Relaxed structures: I4/mmm Nd2O2Te(101) on Pmn21 AgCd2GaS4(010)

4 cells of Nd2O2Te(101) on 2 of AgCd2GaS4(010), with [010] along [100]; the film is strained by +0.5% and −2.0% in the plane and −0.1% along its normal. The learned potential PET-MAD placed the film on the substrate, for up to three pairs of terminations. DFT then relaxed up to 6 Å on each side of the interface, with the rest of the substrate held and the rest of the film rigid, and the same atoms of each slab alone.

The interface (16 Ag, 32 Cd, 16 Ga, 40 Nd, 40 O, 64 S and 20 Te atoms), relaxed in r2SCAN+rVV10:
228
Lattice="0 8.1352 0 -13.2182 0 0 0 0 60.48" pbc="T T F"
S -7.181 2.192 7.587
S -0.572 2.192 7.587
S -7.184 5.959 7.598
S -0.575 5.959 7.598
Cd -9.462 2.042 8.362
Cd -2.853 2.042 8.362
Cd -9.466 6.091 8.37
Cd -2.857 6.091 8.37
S -10.879 4.066 8.64
S -4.269 4.066 8.64
Ga -13.192 4.073 8.666
Ga -6.583 4.073 8.666
Ag -6.689 0.011 8.792
Ag -0.08 0.011 8.792
S -10.696 0.002 9.101
S -4.087 0.002 9.101
S -7.316 4.068 10.889
S -0.707 4.068 10.889
Ag -9.873 4.065 11.001
Ag -3.264 4.065 11.001
Ga -9.904 0 11.239
S -7.627 0 11.221
Ga -3.295 0 11.239
S -1.018 0 11.221
S -10.651 1.896 12.219
S -4.042 1.896 12.219
Cd -13.188 2.056 12.226
Cd -6.579 2.056 12.226
Cd -13.188 6.079 12.226
Cd -6.579 6.079 12.226
S -10.651 6.239 12.219
S -4.042 6.239 12.219
Cd -9.883 2.011 14.642
Cd -3.274 2.011 14.642
S -7.346 2.171 14.649
S -0.737 2.171 14.649
S -7.346 5.964 14.649
S -0.737 5.964 14.649
Cd -9.883 6.124 14.642
Cd -3.274 6.124 14.642
Ga -13.207 4.068 15.671
S -10.932 4.068 15.659
Ga -6.598 4.068 15.671
S -4.323 4.068 15.659
Ag -13.21 0 15.773
Ag -6.601 0 15.773
S -10.676 0 15.957
S -4.067 0 15.957
S -7.371 4.068 17.814
S -0.762 4.068 17.814
Ag -9.906 4.068 17.997
Ag -3.297 4.068 17.997
Ga -9.902 0 18.099
S -7.627 0 18.111
Ga -3.293 0 18.099
S -1.018 0 18.111
S -10.651 1.896 19.121
S -4.042 1.896 19.121
Cd -13.188 2.056 19.129
Cd -6.579 2.056 19.129
Cd -13.188 6.079 19.129
Cd -6.579 6.079 19.129
S -10.651 6.239 19.121
S -4.042 6.239 19.121
Cd -9.883 2.011 21.544
Cd -3.274 2.011 21.544
Cd -9.883 6.124 21.544
Cd -3.274 6.124 21.544
S -7.346 2.171 21.552
S -0.737 2.171 21.552
S -7.346 5.964 21.552
S -0.737 5.964 21.552
Ga -13.207 4.068 22.573
S -10.932 4.068 22.561
Ga -6.598 4.068 22.573
S -4.323 4.068 22.561
Ag -13.21 0 22.675
Ag -6.601 0 22.675
S -10.676 0 22.859
S -4.067 0 22.859
S -7.371 4.068 24.716
S -0.762 4.068 24.716
Ag -9.906 4.068 24.9
Ag -3.297 4.068 24.9
Ga -9.902 0 25.001
S -7.627 0 25.014
Ga -3.293 0 25.001
S -1.018 0 25.014
S -10.651 1.896 26.023
S -4.042 1.896 26.023
Cd -13.188 2.056 26.031
Cd -6.579 2.056 26.031
Cd -13.188 6.079 26.031
Cd -6.579 6.079 26.031
S -10.651 6.239 26.023
S -4.042 6.239 26.023
Cd -9.762 2.029 28.381
Cd -3.201 2.087 28.399
Cd -9.81 6.041 28.398
Cd -3.152 6.099 28.381
S -0.674 2.067 28.506
S -7.262 2.301 28.515
S -0.653 5.827 28.514
S -7.283 6.061 28.507
S -10.872 4.019 29.418
S -4.263 4.11 29.416
S -3.999 0.012 29.55
Ga -13.143 3.929 29.597
Ga -6.535 4.199 29.598
S -10.608 8.116 29.551
Ag -6.55 0.095 29.655
Ag -13.158 8.031 29.653
Ga -9.808 0.004 31.639
Ag -9.673 3.878 31.647
Ag -3.064 4.249 31.645
Ga -3.199 8.123 31.637
S -0.558 3.783 31.824
S -7.167 4.342 31.826
S -7.548 0.451 32.008
S -0.939 7.675 32.006
S -3.782 1.956 32.642
S -10.392 6.171 32.645
S -10.608 1.808 32.743
S -4 6.319 32.74
Cd -13.035 1.535 33.094
Cd -6.426 6.591 33.094
Cd -6.148 2.471 33.327
Cd -12.759 5.655 33.322
Nd -8.84 0.83 34.821
Nd -2.261 3.219 34.827
Nd -8.868 4.907 34.829
Nd -2.233 7.295 34.819
O -1.076 1.219 34.922
O -7.671 2.88 34.899
O -1.063 5.246 34.895
O -7.683 6.907 34.925
Te -11.179 3.114 36.124
Te -4.568 5.019 36.125
Te -4.572 0.976 36.158
Te -11.182 7.158 36.159
O -8.129 0.919 36.98
O -1.53 3.141 36.976
O -8.139 4.983 36.978
O -1.52 7.205 36.978
Nd -0.409 1.115 37.255
Nd -7.022 2.949 37.269
Nd -0.413 5.175 37.264
Nd -7.018 7.008 37.26
Nd -3.185 3.083 38.649
Nd -9.797 5.04 38.649
Nd -9.789 0.97 38.65
Nd -3.178 7.154 38.65
O -2.036 1.05 38.941
O -8.651 3.002 38.944
O -2.04 5.117 38.942
O -8.647 7.07 38.943
Te -5.683 0.977 39.932
Te -12.292 3.01 39.932
Te -5.683 5.044 39.932
Te -12.292 7.078 39.932
O -9.282 0.988 40.899
O -2.673 3.022 40.899
O -9.282 5.056 40.899
O -2.673 7.089 40.899
Nd -1.527 1.061 41.228
Nd -8.136 3.095 41.228
Nd -1.527 5.128 41.228
Nd -8.136 7.162 41.228
Nd -11.021 0.894 42.492
Nd -4.411 2.927 42.492
Nd -11.021 4.961 42.492
Nd -4.411 6.995 42.492
O -3.271 0.96 42.821
O -9.88 2.994 42.821
O -3.271 5.028 42.821
O -9.88 7.062 42.821
Te -6.873 0.977 43.786
Te -0.264 3.01 43.786
Te -6.873 5.044 43.786
Te -0.264 7.078 43.786
O -10.472 0.988 44.753
O -3.863 3.022 44.753
O -10.472 5.056 44.753
O -3.863 7.089 44.753
Nd -2.717 1.061 45.082
Nd -9.326 3.095 45.082
Nd -2.717 5.128 45.082
Nd -9.326 7.162 45.082
Nd -12.211 0.894 46.346
Nd -5.601 2.927 46.346
Nd -12.211 4.961 46.346
Nd -5.601 6.995 46.346
O -4.46 0.96 46.675
O -11.069 2.994 46.675
O -4.46 5.028 46.675
O -11.069 7.062 46.675
Te -8.063 0.977 47.64
Te -1.454 3.01 47.64
Te -8.063 5.044 47.64
Te -1.454 7.078 47.64
O -11.669 0.942 48.665
O -5.06 2.976 48.665
O -11.669 5.01 48.665
O -5.06 7.044 48.665
Nd -3.889 0.943 48.953
Nd -10.498 2.977 48.953
Nd -3.889 5.011 48.953
Nd -10.498 7.045 48.953
Nd -0.144 0.946 50.355
Nd -6.753 2.979 50.355
Nd -0.144 5.013 50.355
Nd -6.753 7.047 50.355
O -5.584 0.942 50.627
O -12.193 2.976 50.627
O -5.584 5.009 50.627
O -12.193 7.043 50.627
Te -9.129 0.945 51.667
Te -2.52 2.978 51.667
Te -9.129 5.012 51.667
Te -2.52 7.046 51.667
O -12.534 0.943 52.613
O -5.925 2.977 52.613
O -12.534 5.01 52.613
O -5.925 7.044 52.613
Nd -4.921 0.944 52.758
Nd -11.531 2.978 52.758
Nd -4.921 5.011 52.758
Nd -11.531 7.045 52.758

The strained slab of I4/mmm Nd2O2Te(101) alone (40 Nd, 40 O and 20 Te atoms), relaxed in r2SCAN+rVV10:
100
Lattice="0 8.1352 0 -13.2182 0 0 0 0 32" pbc="T T F"
Nd -8.835 1.012 7.177
O -1.22 1.012 7.22
O -7.82 3.046 7.219
Nd -2.232 3.046 7.178
Nd -8.835 5.08 7.177
O -1.22 5.08 7.22
O -7.819 7.113 7.219
Nd -2.233 7.114 7.178
Te -4.556 1.015 8.262
Te -11.163 3.049 8.259
Te -4.556 5.082 8.262
Te -11.163 7.116 8.26
O -8.103 1.012 9.236
O -1.495 3.046 9.236
O -8.103 5.079 9.236
O -1.495 7.113 9.236
Nd -0.376 1.011 9.436
Nd -6.984 3.045 9.437
Nd -0.376 5.079 9.436
Nd -6.984 7.113 9.438
Nd -9.772 1.012 10.884
Nd -3.163 3.046 10.885
Nd -9.772 5.08 10.884
Nd -3.163 7.114 10.885
O -2.007 1.01 11.155
O -8.617 3.044 11.155
O -2.007 5.078 11.155
O -8.617 7.111 11.155
Te -5.636 0.979 12.141
Te -12.245 3.013 12.141
Te -5.636 5.046 12.141
Te -12.245 7.08 12.141
O -9.235 0.99 13.108
O -2.626 3.024 13.108
O -9.235 5.058 13.108
O -2.626 7.092 13.108
Nd -1.48 1.063 13.437
Nd -8.089 3.097 13.437
Nd -1.48 5.131 13.437
Nd -8.089 7.165 13.437
Nd -10.973 0.896 14.701
Nd -4.364 2.929 14.701
Nd -10.973 4.963 14.701
Nd -4.364 6.997 14.701
O -3.223 0.963 15.03
O -9.832 2.996 15.03
O -3.223 5.03 15.03
O -9.832 7.064 15.03
Te -6.826 0.979 15.995
Te -0.217 3.013 15.995
Te -6.826 5.046 15.995
Te -0.217 7.08 15.995
O -10.425 0.99 16.962
O -3.816 3.024 16.962
O -10.425 5.058 16.962
O -3.816 7.092 16.962
Nd -2.669 1.063 17.291
Nd -9.278 3.097 17.291
Nd -2.669 5.131 17.291
Nd -9.278 7.165 17.291
Nd -12.163 0.896 18.555
Nd -5.554 2.929 18.555
Nd -12.163 4.963 18.555
Nd -5.554 6.997 18.555
O -4.413 0.963 18.884
O -11.022 2.996 18.884
O -4.413 5.03 18.884
O -11.022 7.064 18.884
Te -8.016 0.979 19.849
Te -1.407 3.013 19.849
Te -8.016 5.046 19.849
Te -1.407 7.08 19.849
O -11.622 0.944 20.875
O -5.013 2.978 20.875
O -11.622 5.012 20.875
O -5.013 7.046 20.875
Nd -3.842 0.945 21.162
Nd -10.451 2.979 21.162
Nd -3.842 5.013 21.162
Nd -10.451 7.047 21.162
Nd -0.096 0.948 22.564
Nd -6.706 2.982 22.564
Nd -0.096 5.015 22.564
Nd -6.706 7.049 22.564
O -5.536 0.944 22.837
O -12.146 2.978 22.837
O -5.536 5.011 22.837
O -12.146 7.045 22.837
Te -9.082 0.947 23.877
Te -2.473 2.981 23.877
Te -9.082 5.015 23.877
Te -2.473 7.048 23.877
O -12.486 0.945 24.822
O -5.877 2.979 24.822
O -12.486 5.013 24.822
O -5.877 7.046 24.822
Nd -4.874 0.946 24.967
Nd -11.483 2.98 24.967
Nd -4.874 5.013 24.967
Nd -11.483 7.047 24.967
